Relaxed surfaces of SnTa2Se4 (Imm2)

Miller indices refer to the conventional cell with roughly a = 3.4 Å, b = 16.3 Å, c = 6.1 Å. A slab's termination, or an adsorbate's site, needn't be the most stable one. Unless it was free, the lattice is the bulk crystal's, which may come from another functional.

A (010) slab (16 Se, 4 Sn and 8 Ta atoms), relaxed in r2SCAN:
28
Lattice="6.9089 0 0 3.4545 6.0647 0 0 0 30.9045" pbc="T T F"
Sn 3.454 5.702 8.1
Se 3.454 1.655 9.701
Se 6.909 1.75 9.762
Se 5.265 4.628 9.762
Se 8.553 4.628 9.762
Ta 1.791 2.625 11.425
Ta 5.118 2.625 11.425
Ta 3.454 5.705 11.38
Ta 6.909 5.781 11.411
Se 6.909 1.622 13.049
Se 5.176 4.709 13.033
Se 8.642 4.709 13.033
Se 3.454 1.63 13.132
Sn 5.182 3.223 15.452
Sn 8.636 3.223 15.452
Se 6.909 1.63 17.773
Se 3.454 1.622 17.855
Se 5.187 4.709 17.871
Se 8.631 4.709 17.871
Ta 1.663 2.625 19.479
Ta 5.246 2.625 19.479
Ta 6.909 5.705 19.524
Ta 3.454 5.781 19.493
Se 3.454 1.75 21.142
Se 5.099 4.628 21.142
Se 8.719 4.628 21.142
Se 6.909 1.655 21.203
Sn 6.909 5.702 22.805

A (010) slab (8 Se, 2 Sn and 4 Ta atoms), relaxed in r2SCAN with the first 5 atoms held:
14
Lattice="3.4545 0 0 0 6.0647 0 0 0 28.5581" pbc="T T F"
Ta 0 0.388 11.439
Ta 1.727 3.42 11.463
Se 1.727 1.379 13.102
Se 0 4.465 13.106
Sn 1.727 2.986 15.452
Sn 0 0.073 7.815
Se 1.727 1.47 9.776
Se 0 4.36 9.787
Se 0 4.517 17.724
Se 1.727 1.463 17.807
Ta 0 0.379 19.44
Ta 1.727 3.548 19.417
Se 1.727 1.485 21.034
Se 0 4.481 21.096
